Relaxed structures: amorphous Sb35Ge13Se27Te25

A learned potential made each cell by melting and quenching, and DFT then relaxed it at 0 K.

A cell of the glass, with its volume free (Ge13Sb34Se26Te24), relaxed in r2SCAN+rVV10:
97
Lattice="14.4992 0 0 0 14.4992 0 0 0 14.4992" pbc="T T T"
Sb 6.086 12.318 0.44
Sb 12.8 12.619 0.582
Ge 5.658 2.199 0.855
Sb 0.096 7.503 0.867
Te 13.021 2.409 0.961
Se 3.411 1.246 1.083
Se 9.659 4.393 1.112
Se 7.974 7.539 1.11
Te 1.971 5.393 1.214
Sb 5.042 8.384 1.246
Sb 3.25 12.667 1.217
Se 10.493 13.297 1.548
Sb 9.906 1.813 1.737
Te 2.514 9.8 1.848
Te 12.625 10.108 1.837
Ge 11.961 4.786 1.871
Sb 7.152 0.367 2.071
Te 5.732 4.528 2.137
Sb 8.93 9.804 2.14
Se 0.117 13.581 2.177
Te 6.416 10.938 2.92
Sb 0.178 1.911 3.216
Ge 13.546 6.742 3.333
Sb 3.771 3.407 3.95
Se 11.374 7.639 3.908
Te 10.422 12.682 4.137
Sb 2.739 8.112 4.335
Ge 5.89 0.391 4.431
Te 0.194 4.58 4.437
Se 6.006 7.808 4.494
Sb 0.511 12.398 4.546
Te 3.592 13.728 4.541
Se 12.661 0.856 4.603
Se 10.614 3.713 4.605
Sb 12.579 10.817 4.557
Se 0.188 8.215 4.931
Sb 9.603 6.157 5.166
Se 5.615 2.498 5.542
Te 9.09 9.301 5.932
Te 3.422 5.318 5.999
Te 7.347 13.529 6.153
Ge 11.901 2.44 6.269
Sb 6.228 5.819 6.285
Ge 6.201 9.547 6.261
Te 1.477 1.712 6.452
Te 2.873 10.034 6.452
Ge 14.079 14.201 6.479
Sb 8.468 1.533 6.753
Sb 14.114 3.735 7.199
Te 10.761 12.474 7.257
Sb 4.267 12.773 7.425
Se 10.548 6.03 7.596
Se 12.749 8.823 7.883
Ge 10.348 8.405 8.033
Sb 10.799 0.662 8.202
Te 5.931 7.733 8.328
Se 1.68 6.874 8.401
Se 1.768 13.074 8.466
Ge 8.261 11.594 8.568
Se 4.993 0.461 8.938
Ge 3.18 8.815 8.926
Sb 13.291 11.183 8.864
Se 6.101 4.231 8.994
Sb 7.385 2.01 9.424
Sb 13.557 6.611 9.78
Sb 13.856 2.017 9.868
Se 9.717 3.376 9.886
Ge 8.126 5.491 9.912
Te 5.387 11.124 9.887
Sb 2.845 5.11 10.072
Sb 1.975 0.622 10.154
Sb 9.275 9.602 10.199
Te 1.121 10.398 10.425
Te 8.658 13.566 10.461
Ge 6.026 13.498 10.561
Se 11.183 6.422 10.989
Sb 11.416 11.226 11.102
Te 0.312 4.312 11.345
Se 12.259 1.336 11.694
Se 3.25 7.066 11.744
Sb 0.338 8.166 11.914
Se 3.815 2.985 12.025
Sb 10.256 3.587 12.552
Te 7.7 5.072 12.636
Sb 0.778 14.097 12.638
Se 5.168 14.192 12.644
Sb 6.308 2.182 12.702
Se 12.625 9.484 12.745
Ge 10.986 7.582 13.104
Sb 8.03 8.438 13.12
Te 5.294 9.795 13.318
Se 2.458 12.191 13.27
Te 9.254 1.048 13.521
Sb 1.874 2.218 13.632
Te 9.194 10.897 13.991
Sb 4.224 5.96 14.075
Se 12.701 6.038 14.175

A cell of the glass, with its volume free (Ge13Sb36Se28Te26), relaxed in r2SCAN+rVV10:
103
Lattice="14.9555 0 0 0 14.9555 0 0 0 14.9555" pbc="T T T"
Sb 0.745 3.259 0.034
Se 5.931 11.06 0.409
Se 8.977 9.586 0.746
Te 7.393 14.914 0.708
Sb 8.302 4.94 0.773
Sb 1.669 10.387 0.768
Ge 4.245 4.257 0.871
Se 3.673 13.927 1.15
Te 13.154 8.827 1.33
Te 13.234 14.455 1.252
Se 3.919 1.999 1.482
Te 13.631 4.52 1.49
Se 6.703 6.949 1.727
Sb 11.156 12.551 1.777
Te 10.544 6.249 2.25
Ge 9.533 14.644 2.197
Ge 1.605 1.864 2.304
Sb 10.634 2.118 2.289
Te 3.019 7.691 2.267
Ge 2.089 12.546 2.261
Sb 5.54 13.549 2.94
Te 7.951 2.909 3.072
Sb 4.888 5.655 3.072
Sb 4.947 9.432 3.422
Sb 8.841 8.106 3.547
Sb 0.013 13.814 3.451
Se 1.789 4.005 3.679
Se 14.149 11.325 3.757
Ge 14.376 4.496 4.007
Te 8.036 11.813 4.341
Te 3.513 11.807 4.371
Sb 5.126 1.155 4.463
Ge 9.788 4.401 4.635
Te 11.293 9.296 4.739
Sb 8.811 14.568 4.795
Se 2.683 0.542 4.954
Te 13.488 2.113 4.995
Sb 11.51 13.599 5.372
Se 4.631 8.105 5.598
Te 8.042 6.252 5.652
Sb 14.304 6.698 5.766
Se 1.518 9.263 5.893
Ge 10.108 11.328 5.937
Ge 14.858 10.973 6.039
Se 11.976 5.534 6.125
Sb 1.77 2.771 6.209
Se 4.108 3.831 6.745
Te 9.539 2.6 6.879
Te 1.065 13.122 6.941
Sb 6.609 9.246 6.97
Te 5.86 0.727 7.253
Sb 10.698 7.432 7.424
Sb 12.353 2.613 7.541
Se 0.511 5.271 7.579
Sb 12.791 10.612 7.743
Te 4.977 11.453 7.686
Sb 7.181 13.249 7.732
Ge 3.036 5.943 7.837
Sb 12.302 14.642 7.974
Se 13.146 8.13 8.335
Te 9.305 10.574 8.381
Sb 8.224 4.728 8.46
Te 1.884 9.153 8.555
Se 1.867 1.173 8.733
Se 9.886 14.911 8.9
Te 6.029 7.503 9.158
Sb 1.335 11.872 9.429
Sb 4.049 2.597 9.547
Se 10.245 5.827 9.532
Se 13.735 11.669 9.909
Se 3.084 4.941 10.115
Sb 9.64 12.836 10.418
Se 7.141 13.605 10.369
Te 7.171 3.165 10.734
Se 14.704 3.567 10.789
Sb 5.199 9.702 10.785
Ge 1.133 1.651 10.962
Se 11.016 2.826 11.271
Te 1.865 8.069 11.488
Se 14.858 14.662 11.608
Te 7.799 10.098 11.857
Se 3.172 1.828 12.098
Sb 6.095 5.284 12.256
Sb 14.389 9.293 12.287
Te 3.739 12.584 12.275
Sb 13.137 3.257 12.838
Te 11.28 10.532 12.776
Sb 9.394 1.639 12.908
Se 12.783 5.925 12.898
Te 11.139 14.345 12.913
Te 8.637 6.407 13.05
Sb 4.257 8.243 13.126
Sb 1.464 13.821 13.497
Sb 7.284 12.625 13.705
Ge 7.213 8.648 14.1
Ge 3.842 10.722 14.121
Sb 14.597 11.591 14.129
Se 6.024 3.585 14.273
Sb 14.569 7.231 14.345
Ge 10.021 12.317 14.274
Se 2.46 5.161 14.549
Sb 10.941 8.266 14.621
Se 10.517 3.109 14.822

A cell of the glass, with its volume free (Ge13Sb34Se26Te24), relaxed in r2SCAN+rVV10:
97
Lattice="14.5412 0 0 0 14.5412 0 0 0 14.5412" pbc="T T T"
Ge 11.263 5.71 0.119
Te 8.513 9.276 0.072
Ge 12.414 10.668 0.131
Sb 9.851 11.769 0.186
Te 2.14 5.084 0.371
Ge 5.838 10.831 0.455
Te 3.208 12.146 0.642
Ge 2.764 7.603 0.835
Sb 4.695 4.045 0.909
Te 8.715 4.898 0.905
Te 0.642 9.124 0.9
Se 6.973 13.265 0.957
Se 13.56 12.844 1.15
Sb 4.334 0.052 1.412
Te 9.946 0.459 1.436
Sb 12.751 0.841 1.442
Te 1.607 1.367 1.672
Se 12.484 4.555 1.901
Sb 6.198 6.284 2.069
Te 11.823 8.319 2.582
Ge 9.095 8.738 2.737
Ge 9.47 2.813 2.84
Se 7.102 2.263 3.106
Se 3.823 7.537 3.056
Te 9.933 11.305 3.168
Te 5.963 10.168 3.289
Sb 7.365 12.651 3.422
Sb 0.909 14.376 3.942
Se 12.974 0.675 4.006
Te 3.821 3.602 3.959
Sb 3.45 11.416 3.972
Sb 12.346 6.011 4.053
Te 4.44 14.094 4.238
Sb 2.2 5.859 4.267
Sb 6.524 4.513 4.397
Se 1.053 9.167 4.791
Te 9.592 5.588 4.91
Sb 13.913 11.166 4.872
Se 5.81 7.298 5.812
Te 10.189 1.451 6.017
Sb 1.761 1.544 6.115
Se 12.086 9.863 6.229
Sb 8.355 10.165 6.384
Se 3.958 11.096 6.531
Sb 10.617 11.985 6.493
Sb 7.75 0.139 6.658
Sb 3.428 6.626 6.779
Se 6.202 2.19 6.911
Se 14.134 2.738 6.916
Ge 9.69 3.88 6.988
Sb 2.117 9.278 7.198
Te 0.076 12.013 7.478
Ge 7.153 6.605 7.723
Te 14.008 7.179 7.677
Sb 9.561 7.948 7.805
Sb 2.308 13.746 7.818
Sb 12.697 0.737 7.883
Se 11.495 4.587 8.342
Sb 7.445 3.92 8.495
Te 7.041 10.992 8.748
Sb 1.212 5.274 8.782
Se 3.325 2.952 9.032
Te 10.978 12.58 9.215
Se 5.636 7.333 9.411
Sb 8.295 13.658 9.447
Sb 13.402 9.113 9.727
Se 5.283 14.361 9.827
Te 0.484 0.079 9.871
Sb 11.741 2.543 9.973
Se 9.225 1.79 10.115
Sb 9.158 9.406 10.236
Se 2.509 6.859 10.381
Ge 1.766 2.275 10.688
Sb 5.209 2.265 10.846
Te 11.584 7.376 11.019
Te 0.004 4.128 11.219
Te 8.883 5.411 11.306
Te 2.564 11.634 11.318
Sb 7.151 7.654 11.488
Sb 0.997 8.581 11.588
Ge 4.192 9.484 11.785
Se 6.19 11.059 12.164
Te 13.098 11.379 12.188
Sb 4.738 13.226 12.182
Se 8.997 13.06 12.325
Se 3.2 1.684 12.518
Se 12.93 0.599 12.632
Sb 9.687 0.912 12.849
Se 5.346 5.016 12.95
Se 11.461 3.824 13.138
Ge 7.499 4.152 13.147
Se 7.169 1.797 13.349
Sb 0.294 13.342 13.378
Ge 13.625 2.737 13.72
Sb 14.218 7.125 13.696
Ge 11.691 8.121 13.672
Se 4.637 8.527 14.231

A cell of the glass, with its volume free (Ge13Sb36Se28Te26), relaxed in r2SCAN+rVV10:
103
Lattice="14.8612 0 0 0 14.8612 0 0 0 14.8612" pbc="T T T"
Sb 5.724 1.987 -0.001
Sb 0.225 1.587 0.383
Te 14.696 12.148 0.356
Ge 5.409 8.539 0.582
Te 2.255 5.01 0.747
Te 9.826 6.587 0.708
Te 11.168 10.79 0.662
Se 7.933 2.878 1.017
Ge 13.48 14.431 1.098
Sb 12.796 8.548 1.274
Te 7.436 10.253 1.671
Sb 2.141 13.38 1.655
Sb 11.562 3.556 2.031
Se 5.961 6.497 1.977
Te 5.556 14.068 2.055
Ge 14.052 10.621 2.435
Te 3.265 10.822 2.425
Te 14.28 3.325 2.626
Te 4.759 3.226 2.702
Sb 8.239 7.292 2.952
Se 10.512 1.394 3.206
Se 0.981 7.416 3.235
Ge 1.188 9.776 3.586
Sb 2.802 1.047 3.694
Sb 13.19 14.671 3.744
Sb 6.245 11.873 3.805
Te 11.908 7.912 3.879
Sb 10.451 10.515 3.891
Se 0.862 13.709 4.083
Te 8.782 13.154 4.272
Se 8.559 4.926 4.4
Sb 3.234 6.084 4.513
Sb 12.917 11.887 4.472
Ge 6.554 3.643 4.56
Te 4.557 8.528 4.985
Se 7.338 1.47 5.267
Ge 14.606 7.413 5.539
Se 4.218 14.707 5.508
Sb 9.987 2.381 5.581
Te 1.699 2.953 5.574
Te 12.688 4.111 5.723
Se 0.714 9.915 5.998
Se 5.137 4.587 6.244
Sb 14.089 1.712 6.353
Te 7.194 10.249 6.63
Se 10.987 10.395 6.586
Se 11.144 0.192 6.741
Se 1.789 6.168 6.692
Ge 6.461 6.709 6.763
Sb 9.097 12.331 7.031
Sb 9.609 8.094 7.306
Sb 2.804 8.772 7.343
Sb 2.386 0.109 7.381
Se 6.638 13.94 7.627
Ge 6.561 1.565 7.721
Se 3.704 11.368 7.917
Se 12.081 7.358 8.06
Se 8.351 5.601 8.328
Sb 11.802 4.824 8.417
Sb 3.064 2.648 8.493
Se 8.691 2.252 8.843
Se 4.937 7.066 8.769
Ge 10.348 0.583 8.998
Sb 0.223 2.357 9.177
Sb 13.567 10.327 9.222
Te 14.136 13.124 9.206
Te 14.469 5.09 9.272
Sb 5.74 10.443 9.277
Te 9.05 9.45 9.743
Sb 3.482 13.573 9.758
Te 1.203 9.323 10.046
Sb 6.382 13.193 10.108
Se 10.026 13.384 10.086
Sb 6.982 6.5 10.334
Te 11.974 1.68 10.721
Te 3.653 1.36 11.13
Sb 6.547 3.694 11.178
Sb 12.468 13.84 11.427
Te 2.151 5.703 11.618
Sb 10.656 8.113 11.622
Ge 1.095 2.095 11.777
Te 12.596 10.161 11.919
Sb 14.644 7.348 12.014
Sb 2.2 12.094 12.005
Te 4.38 10.362 12.142
Te 9.052 4.519 12.304
Se 8.603 11.51 12.457
Se 0.173 0.089 12.672
Te 7.55 0.682 12.708
Se 5.12 4.147 13.331
Se 6.662 7.82 13.367
Se 13.544 5.175 13.508
Ge 0.794 4.069 13.555
Se 3.418 13.801 13.702
Ge 9.34 2.344 13.932
Sb 9.084 9.275 13.915
Sb 3.079 7.142 13.992
Se 0.925 8.633 14.022
Sb 12.201 2.292 14.287
Sb 7.946 13.151 14.347
Ge 7.407 5.564 14.498
Sb 5.242 12.131 14.61
Se 11.452 14.636 14.73

A cell of the glass, with its volume free (Ge13Sb34Se26Te24), relaxed in r2SCAN+rVV10:
97
Lattice="14.484 0 0 0 14.484 0 0 0 14.484" pbc="T T T"
Se 10.135 1.17 0.051
Sb 1.118 0.636 0.183
Sb 4.771 11.721 0.257
Ge 3.813 0.702 0.524
Se 7.563 9.203 0.477
Sb 6.012 7.081 0.601
Sb 5.871 2.591 0.651
Se 0.148 6.9 1.023
Te 3.52 8.446 1.046
Se 8.396 4.334 1.156
Sb 12.907 10.571 1.234
Se 12.579 3.63 1.287
Te 7.89 12.767 1.673
Ge 10.237 6.8 1.892
Te 12.69 13.287 1.896
Te 1.931 3.334 2.124
Ge 12.706 5.893 2.145
Sb 1.146 13.004 2.149
Se 4.088 13.294 2.264
Te 10.54 9.566 2.519
Sb 9.04 2.414 2.91
Sb 4.039 5.221 3.187
Sb 2.136 7.464 3.34
Te 6.752 6.975 3.413
Te 6.268 2.005 3.452
Sb 5.767 9.627 3.514
Te 14.388 10.063 3.706
Sb 7.072 13.407 4.347
Te 1.685 0.138 4.539
Te 12.371 1.575 4.463
Te 13.366 5.713 4.729
Sb 9.569 4.463 4.835
Se 9.561 14.141 4.766
Sb 12.037 8.928 4.857
Sb 0.3 3.218 4.996
Ge 2.704 11.537 5.069
Te 7.754 10.639 5.238
Te 3.78 8.888 5.362
Sb 13.794 13.739 5.745
Sb 3.181 4.426 5.827
Se 11.313 11.139 6.08
Ge 9.315 7.657 6.51
Se 4.578 12.493 6.495
Ge 7.549 4.455 6.567
Se 6.973 6.784 6.648
Sb 11.025 2.844 6.722
Sb 5.377 2.807 6.783
Ge 9.565 0.588 6.995
Te 1.011 11.396 7.263
Te 14.226 3.305 7.837
Te 2.81 6.389 7.761
Sb 10.721 5.746 8.048
Te 13.2 8.083 8.016
Te 7.254 0.117 8.06
Ge 3.066 12.664 8.275
Sb 14.091 0.502 8.403
Te 2.487 0.781 8.476
Se 5.347 9.098 8.5
Sb 11.663 10.441 8.527
Sb 7.046 11.089 8.45
Se 11.075 13.785 8.5
Se 8.699 4.107 8.65
Te 9.131 9.062 8.812
Se 4.956 3.338 9.29
Sb 5.2 5.979 9.28
Se 1.948 9.263 9.96
Se 4.265 12.172 10.289
Ge 12.891 7.266 10.514
Ge 4.24 9.729 10.533
Sb 1.824 2.992 10.565
Se 10.763 6.28 10.634
Ge 10.566 0.224 10.743
Se 11.419 2.494 10.672
Se 0.339 5.855 10.692
Sb 7.805 0.317 10.943
Te 13.899 12.418 11.117
Te 7.536 11.559 11.396
Se 3.923 6.314 11.602
Se 7.348 7.363 11.573
Sb 10.077 10.382 11.791
Sb 13.743 2.015 11.917
Te 7.514 3.09 12.002
Sb 1.359 7.908 12.066
Se 13.286 8.906 12.1
Sb 1.802 13.485 12.299
Ge 5.233 8.231 12.474
Se 3.148 2.614 12.669
Sb 12.14 13.804 12.868
Ge 8.846 8.4 13.121
Se 4.836 13.844 13.189
Sb 13.441 4.494 13.399
Sb 9.889 3.573 13.513
Te 2.065 11.117 13.804
Se 10.57 6.941 13.927
Se 10.571 11.811 13.88
Sb 7.607 0.367 14.162
Sb 1.664 4.957 14.336

A cell of the glass, with its volume free (Ge13Sb36Se28Te26), relaxed in r2SCAN+rVV10:
103
Lattice="14.7551 0 0 0 14.7551 0 0 0 14.7551" pbc="T T T"
Te 6.163 0.749 0.092
Te 4.659 8.628 0.098
Te 0.413 0.31 0.203
Sb 13.305 4.17 0.192
Sb 11.553 6.455 0.444
Ge 4.469 2.875 0.486
Sb 7.391 6.866 0.828
Se 2.434 5.664 1.131
Te 6.512 11.826 1.201
Sb 11.12 2.069 1.322
Se 9.378 4.913 1.354
Sb 11.675 10.273 1.487
Sb 3.638 12.098 1.471
Sb 14.292 11.545 1.764
Te 1.102 9.227 1.856
Te 13.006 14.742 1.922
Ge 0.334 4.957 2.042
Se 8.819 8.58 2.281
Te 3.4 0.015 2.467
Sb 7.126 2.198 2.737
Ge 3.62 4.163 2.722
Te 9.32 0.419 2.929
Se 6.143 6.027 2.934
Se 12.015 7.275 2.911
Te 1.137 2.679 3.07
Se 10.462 11.94 3.157
Sb 7.13 10.106 3.441
Sb 4.816 8.312 3.574
Se 11.612 3.552 3.91
Ge 9.877 5.372 3.853
Sb 14.378 6.692 3.931
Te 3.431 11.167 4.16
Sb 5.463 0.385 4.425
Sb 0.697 13.47 4.492
Ge 1.404 9.25 4.639
Se 7.994 3.656 4.818
Sb 13.144 0.394 5.321
Ge 5.004 4.424 5.332
Te 14.139 11.057 5.327
Te 2.633 5.998 5.514
Se 4.015 2.143 5.663
Sb 13.052 4.814 5.694
Sb 10.879 11.762 5.74
Sb 0.271 2.658 5.824
Te 8.172 12.858 5.82
Se 10.501 9.132 6.026
Ge 9.629 2.365 6.223
Te 5.89 8.798 6.244
Sb 8.064 6.356 6.769
Ge 4.449 11.423 6.822
Te 2.266 13.901 6.863
Se 10.06 4.603 7.438
Se 13.965 7.731 7.422
Se 7.496 1.684 7.621
Se 2.555 10.086 7.572
Sb 3.756 7.446 7.803
Ge 11.875 8.7 7.948
Te 5.546 5.003 8.086
Sb 0.448 12.065 8.074
Te 13.026 14.242 8.051
Sb 2.597 3.985 8.213
Sb 8.145 14.021 8.427
Se 13.607 4.053 8.824
Te 7.852 10.203 9.016
Se 12.189 10.821 9.046
Te 5.421 13.493 9.038
Ge 8.511 7.66 9.051
Sb 0.368 1.147 9.346
Sb 8.604 3.493 9.504
Ge 14.072 6.426 9.647
Se 10.839 7.374 9.641
Se 1.858 6.029 9.73
Se 10.523 1.756 9.785
Se 3.224 2.033 9.917
Se 0.777 9.375 10.558
Te 1.329 13.516 10.614
Te 4.849 8.898 10.765
Sb 12.266 3.425 10.938
Ge 13.458 10.362 11.078
Sb 7.256 6.877 11.34
Sb 9.496 10.545 11.271
Se 6.675 2.255 11.378
Se 13.933 1.543 11.617
Sb 4.302 3.658 11.66
Sb 5.302 14.218 11.899
Sb 13.512 12.897 11.982
Te 8.011 13.113 11.986
Te 9.539 5.13 12.084
Se 12.271 8.875 12.544
Sb 3.28 7.403 12.604
Te 14.691 5.259 12.746
Se 8.462 8.701 12.829
Ge 1.469 9.45 12.911
Se 3.965 12.207 12.965
Sb 5.981 10.511 13.123
Te 10.42 1.164 13.396
Se 2.97 2.289 13.415
Sb 7.864 3.09 13.603
Sb 14.207 7.821 13.939
Sb 0.683 12.278 14.022
Se 5.707 4.7 14.139
Te 10.96 11.901 14.076
Sb 8.895 13.912 14.749
